Relaxed surfaces of Hf2Te3 (R-3)

Miller indices refer to the conventional cell with roughly a = 7.0 Å, c = 19.8 Å. A slab's termination, or an adsorbate's site, needn't be the most stable one. Unless it was free, the lattice is the bulk crystal's, which may come from another functional.

A (0001) slab with HfTe3 beyond the crystal's formula (Hf7Te12), relaxed in r2SCAN:
19
Lattice="7.0142 0 0 -3.5071 6.0745 0 0 0 25.0467" pbc="T T F"
Te -1.152 2.054 7.509
Te 2.305 4.05 7.509
Te -1.152 6.045 7.509
Hf 0 0 9.131
Hf 3.507 2.025 9.133
Hf 0 4.05 9.331
Te 4.721 0.078 10.955
Te 1.214 1.947 10.955
Te 4.586 4.049 10.955
Hf 0 4.05 12.523
Te 2.293 0.078 14.091
Te 5.8 1.947 14.091
Te 2.428 4.05 14.091
Hf 0 4.05 15.716
Hf 0 0 15.913
Hf 3.507 2.025 15.916
Te 1.152 2.054 17.537
Te -2.305 4.05 17.537
Te 1.152 6.046 17.537
